Relaxed structures from a DFT study of Mo(CH2CHCH2)4 adsorbed on Mo(110)

They can include metastable forms and reference structures, such as a clean host or a free molecule. Learned potentials proposed many of the starting structures, and made any amorphous part.

A slab (C12H20Mo101), relaxed in rev-vdW-DF2 with the first 50 atoms held:
133
Lattice="13.6343 0 0 -4.5448 12.8545 0 0 0 27.5" pbc="T T F"
Mo 0 0 6
Mo 2.727 0 6
Mo 5.454 0 6
Mo 8.181 0 6
Mo 10.907 0 6
Mo -0.909 2.571 6
Mo 1.818 2.571 6
Mo 4.545 2.571 6
Mo 7.272 2.571 6
Mo 9.998 2.571 6
Mo -1.818 5.142 6
Mo 0.909 5.142 6
Mo 3.636 5.142 6
Mo 6.363 5.142 6
Mo 9.089 5.142 6
Mo -2.727 7.713 6
Mo 0 7.713 6
Mo 2.727 7.713 6
Mo 5.454 7.713 6
Mo 8.181 7.713 6
Mo -3.636 10.284 6
Mo -0.909 10.284 6
Mo 1.818 10.284 6
Mo 4.545 10.284 6
Mo 7.272 10.284 6
Mo 0.909 1.286 8.226
Mo 3.636 1.286 8.226
Mo 6.363 1.286 8.226
Mo 9.089 1.286 8.226
Mo 11.816 1.286 8.226
Mo 0 3.856 8.226
Mo 2.727 3.856 8.226
Mo 5.454 3.856 8.226
Mo 8.181 3.856 8.226
Mo 10.907 3.856 8.226
Mo -0.909 6.427 8.226
Mo 1.818 6.427 8.226
Mo 4.545 6.427 8.226
Mo 7.272 6.427 8.226
Mo 9.999 6.427 8.226
Mo -1.818 8.998 8.226
Mo 0.909 8.998 8.226
Mo 3.636 8.998 8.226
Mo 6.363 8.998 8.226
Mo 9.089 8.998 8.226
Mo -2.727 11.569 8.226
Mo 0 11.569 8.226
Mo 2.727 11.569 8.226
Mo 5.454 11.569 8.226
Mo 8.181 11.569 8.226
Mo 2.728 -0.001 10.441
Mo 4.566 2.588 10.433
Mo 0.902 5.145 10.449
Mo 3.626 5.151 10.45
Mo 9.983 10.268 10.442
Mo 0.911 12.842 10.442
Mo 0.004 0.003 10.473
Mo 8.173 0.003 10.466
Mo 10.914 0.001 10.455
Mo -0.904 2.559 10.467
Mo 1.816 2.57 10.458
Mo 7.278 2.569 10.452
Mo 10.003 2.571 10.47
Mo 6.367 5.141 10.471
Mo 9.099 5.14 10.453
Mo 11.815 5.137 10.463
Mo -2.722 7.71 10.463
Mo 0.002 7.716 10.46
Mo 2.724 7.716 10.457
Mo 5.451 7.713 10.457
Mo 8.179 7.706 10.464
Mo -0.913 10.29 10.458
Mo 1.81 10.285 10.459
Mo 4.546 10.281 10.454
Mo 7.275 10.285 10.451
Mo 9.14 1.204 12.616
Mo 3.568 1.261 12.586
Mo 6.345 1.316 12.647
Mo 11.822 1.277 12.618
Mo 8.181 3.831 12.629
Mo 10.893 3.845 12.602
Mo 0.005 3.858 12.602
Mo 2.717 3.898 12.568
Mo 5.423 3.89 12.59
Mo -0.908 6.417 12.599
Mo 1.813 6.441 12.598
Mo 4.557 6.441 12.601
Mo 7.264 6.436 12.593
Mo 9.992 6.411 12.599
Mo -1.811 8.968 12.587
Mo 0.907 9.002 12.588
Mo 3.632 9.014 12.601
Mo 6.367 8.997 12.603
Mo 9.086 8.986 12.586
Mo -2.74 11.539 12.587
Mo 5.506 11.527 12.587
Mo 2.774 11.584 12.603
Mo 8.2 11.576 12.61
Mo 0.911 1.346 12.697
Mo -0.026 11.597 12.675
C 6.651 2.933 14.426
C -1.368 12.453 14.44
C 7.428 0.519 14.461
C 2.594 0.991 14.523
H 5.313 1.251 14.494
H 0.752 11.624 14.545
H -2.243 11.723 14.602
H 8.436 0.862 14.812
H 1.495 0.953 14.79
H 7.643 3.313 14.794
H 5.864 3.626 14.82
H 2.752 12.327 14.847
C 6.382 1.53 14.901
H 3.048 1.71 15.221
C -0.174 11.9 15.207
H -0.451 10.937 15.657
Mo 5.573 0.408 16.554
H 4.401 2.851 16.62
H 2.32 10.871 16.699
H 8.325 0.135 16.955
H 2.87 0.808 17.097
C 5.081 2.438 17.378
C 1.682 11.309 17.479
C 3.697 0.48 17.734
C 7.554 0.474 17.653
H 5.873 3.122 17.689
H 0.926 10.63 17.879
H 7.81 1.385 18.201
C 4.608 1.441 18.265
C 2.172 12.366 18.278
H -1.081 12.453 18.339
H 5.056 1.326 19.253
H 1.774 12.525 19.281

A slab (C12H20Mo101), relaxed in rev-vdW-DF2 with the first 50 atoms held:
133
Lattice="13.6343 0 0 -4.5448 12.8545 0 0 0 27.5" pbc="T T F"
Mo 0 0 6
Mo 2.727 0 6
Mo 5.454 0 6
Mo 8.181 0 6
Mo 10.907 0 6
Mo -0.909 2.571 6
Mo 1.818 2.571 6
Mo 4.545 2.571 6
Mo 7.272 2.571 6
Mo 9.998 2.571 6
Mo -1.818 5.142 6
Mo 0.909 5.142 6
Mo 3.636 5.142 6
Mo 6.363 5.142 6
Mo 9.089 5.142 6
Mo -2.727 7.713 6
Mo 0 7.713 6
Mo 2.727 7.713 6
Mo 5.454 7.713 6
Mo 8.181 7.713 6
Mo -3.636 10.284 6
Mo -0.909 10.284 6
Mo 1.818 10.284 6
Mo 4.545 10.284 6
Mo 7.272 10.284 6
Mo 0.909 1.286 8.226
Mo 3.636 1.286 8.226
Mo 6.363 1.286 8.226
Mo 9.089 1.286 8.226
Mo 11.816 1.286 8.226
Mo 0 3.856 8.226
Mo 2.727 3.856 8.226
Mo 5.454 3.856 8.226
Mo 8.181 3.856 8.226
Mo 10.907 3.856 8.226
Mo -0.909 6.427 8.226
Mo 1.818 6.427 8.226
Mo 4.545 6.427 8.226
Mo 7.272 6.427 8.226
Mo 9.999 6.427 8.226
Mo -1.818 8.998 8.226
Mo 0.909 8.998 8.226
Mo 3.636 8.998 8.226
Mo 6.363 8.998 8.226
Mo 9.089 8.998 8.226
Mo -2.727 11.569 8.226
Mo 0 11.569 8.226
Mo 2.727 11.569 8.226
Mo 5.454 11.569 8.226
Mo 8.181 11.569 8.226
Mo 3.624 5.117 10.434
Mo 5.458 7.703 10.437
Mo 4.528 10.284 10.448
Mo 7.275 10.305 10.432
Mo 0.002 0 10.464
Mo 5.451 0.002 10.457
Mo 10.897 0.003 10.453
Mo 1.812 2.566 10.463
Mo 4.545 2.576 10.452
Mo 7.274 2.577 10.455
Mo 9.999 2.578 10.459
Mo 12.72 2.573 10.459
Mo 0.906 5.143 10.464
Mo 6.364 5.149 10.479
Mo 9.079 5.144 10.466
Mo 11.815 5.138 10.46
Mo -2.721 7.708 10.451
Mo 0.004 7.717 10.457
Mo 2.734 7.716 10.466
Mo 8.179 7.715 10.466
Mo -3.626 10.274 10.454
Mo -0.906 10.282 10.46
Mo 1.808 10.288 10.457
Mo 3.638 12.849 10.466
Mo -1.817 12.851 10.457
Mo 0.917 1.273 12.594
Mo 3.63 1.293 12.601
Mo 6.303 1.319 12.584
Mo 9.007 1.305 12.626
Mo 11.802 1.281 12.611
Mo -0.005 3.849 12.597
Mo 8.18 3.85 12.616
Mo 10.9 3.838 12.601
Mo 2.716 3.854 12.589
Mo 5.454 3.889 12.61
Mo -0.91 6.427 12.601
Mo 1.796 6.432 12.592
Mo 4.533 6.415 12.592
Mo 10.009 6.426 12.601
Mo 6.33 8.893 12.589
Mo -1.8 9.001 12.597
Mo 0.924 9 12.605
Mo 3.623 9.014 12.592
Mo 9.137 8.999 12.587
Mo 8.204 11.534 12.565
Mo -2.719 11.586 12.601
Mo 0.012 11.575 12.603
Mo 2.718 11.609 12.638
Mo 7.357 6.431 12.702
Mo 5.46 11.568 12.68
C 5.055 7.987 14.331
C 6.9 12.247 14.423
H 5.453 10.583 14.517
C 4.4 12.491 14.483
H 4.655 6.93 14.567
C 6.549 8.007 14.573
H 6.868 6.922 14.741
H 11.546 0.445 14.795
H 9.049 0.717 14.786
H 7.796 11.687 14.805
C 5.579 11.681 14.934
H 3.433 12.123 14.893
H 4.421 8.649 14.957
H 8.038 9.549 15.073
C 7.292 8.887 15.59
H 7.885 8.236 16.249
H 3.466 10.166 16.35
Mo 6.166 10.474 16.644
H 12.027 0.02 17.027
H 4.811 8.083 17.005
C 3.998 10.681 17.164
H 8.793 10.705 17.253
H 3.598 11.671 17.4
C 5.296 8.732 17.741
C 6.728 12.393 17.66
C 8.012 10.37 17.949
H 10.465 0.2 17.985
C 4.639 9.92 18.17
H 5.942 8.201 18.444
H 8.248 9.456 18.494
C 7.123 11.317 18.501
H 4.75 10.309 19.182
H 6.636 11.134 19.459

A slab (C12H20Mo101), relaxed in rev-vdW-DF2 with the first 50 atoms held:
133
Lattice="13.6343 0 0 -4.5448 12.8545 0 0 0 27.5" pbc="T T F"
Mo 0 0 6
Mo 2.727 0 6
Mo 5.454 0 6
Mo 8.181 0 6
Mo 10.907 0 6
Mo -0.909 2.571 6
Mo 1.818 2.571 6
Mo 4.545 2.571 6
Mo 7.272 2.571 6
Mo 9.998 2.571 6
Mo -1.818 5.142 6
Mo 0.909 5.142 6
Mo 3.636 5.142 6
Mo 6.363 5.142 6
Mo 9.089 5.142 6
Mo -2.727 7.713 6
Mo 0 7.713 6
Mo 2.727 7.713 6
Mo 5.454 7.713 6
Mo 8.181 7.713 6
Mo -3.636 10.284 6
Mo -0.909 10.284 6
Mo 1.818 10.284 6
Mo 4.545 10.284 6
Mo 7.272 10.284 6
Mo 0.909 1.286 8.226
Mo 3.636 1.286 8.226
Mo 6.363 1.286 8.226
Mo 9.089 1.286 8.226
Mo 11.816 1.286 8.226
Mo 0 3.856 8.226
Mo 2.727 3.856 8.226
Mo 5.454 3.856 8.226
Mo 8.181 3.856 8.226
Mo 10.907 3.856 8.226
Mo -0.909 6.427 8.226
Mo 1.818 6.427 8.226
Mo 4.545 6.427 8.226
Mo 7.272 6.427 8.226
Mo 9.999 6.427 8.226
Mo -1.818 8.998 8.226
Mo 0.909 8.998 8.226
Mo 3.636 8.998 8.226
Mo 6.363 8.998 8.226
Mo 9.089 8.998 8.226
Mo -2.727 11.569 8.226
Mo 0 11.569 8.226
Mo 2.727 11.569 8.226
Mo 5.454 11.569 8.226
Mo 8.181 11.569 8.226
Mo 7.275 2.561 10.436
Mo 6.346 5.144 10.447
Mo 9.094 5.162 10.431
Mo 0.897 12.83 10.435
Mo 2.724 0.002 10.464
Mo 8.183 0.007 10.479
Mo 10.897 0.002 10.465
Mo -0.904 2.567 10.453
Mo 1.822 2.575 10.457
Mo 4.552 2.574 10.467
Mo 9.998 2.574 10.466
Mo -1.808 5.132 10.454
Mo 0.912 5.14 10.46
Mo 3.627 5.146 10.457
Mo -2.724 7.713 10.463
Mo 0.001 7.709 10.458
Mo 2.724 7.714 10.457
Mo 5.456 7.708 10.466
Mo 8.17 7.715 10.454
Mo -0.914 10.28 10.463
Mo 1.819 10.289 10.453
Mo 4.548 10.289 10.456
Mo 7.272 10.29 10.459
Mo 9.993 10.286 10.46
Mo 9.089 12.851 10.46
Mo 0.908 1.285 12.6
Mo 3.616 1.29 12.593
Mo 6.351 1.275 12.594
Mo 11.829 1.283 12.601
Mo 8.143 3.749 12.579
Mo 0.017 3.86 12.597
Mo 2.743 3.858 12.606
Mo 5.443 3.871 12.594
Mo 10.954 3.859 12.595
Mo -0.9 6.445 12.601
Mo 1.831 6.433 12.603
Mo 10.023 6.396 12.56
Mo 4.538 6.466 12.638
Mo -1.807 8.987 12.593
Mo 0.905 9.007 12.601
Mo 3.577 9.032 12.584
Mo 6.283 9.017 12.628
Mo 9.078 8.996 12.61
Mo -2.73 11.563 12.597
Mo -0.01 11.568 12.589
Mo 2.728 11.603 12.609
Mo 5.454 11.561 12.616
Mo 8.174 11.552 12.601
Mo 9.176 1.288 12.697
Mo 7.278 6.427 12.676
C 6.894 2.852 14.341
C 8.73 7.094 14.428
H 7.269 5.438 14.529
C 6.224 7.348 14.49
H 6.497 1.795 14.575
C 8.393 2.861 14.556
H 8.708 1.777 14.736
H 9.624 6.53 14.814
H 8.833 8.145 14.8
H 6.33 8.428 14.793
C 7.404 6.536 14.932
H 5.26 6.978 14.904
H 6.272 3.511 14.981
H 9.91 4.407 14.953
C 9.18 3.763 15.52
H 9.8 3.125 16.167
H 5.378 5.036 16.436
Mo 8.085 5.362 16.614
H 6.764 2.96 17.032
H 9.315 7.82 16.985
H 10.738 5.699 17.087
C 5.934 5.554 17.23
H 5.533 6.537 17.487
C 8.619 7.29 17.645
C 7.279 3.617 17.742
C 10.005 5.319 17.811
H 7.805 7.907 18.036
C 6.629 4.796 18.203
H 10.301 4.402 18.322
H 7.962 3.093 18.415
C 9.107 6.213 18.432
H 6.782 5.186 19.209
H 8.684 5.984 19.411
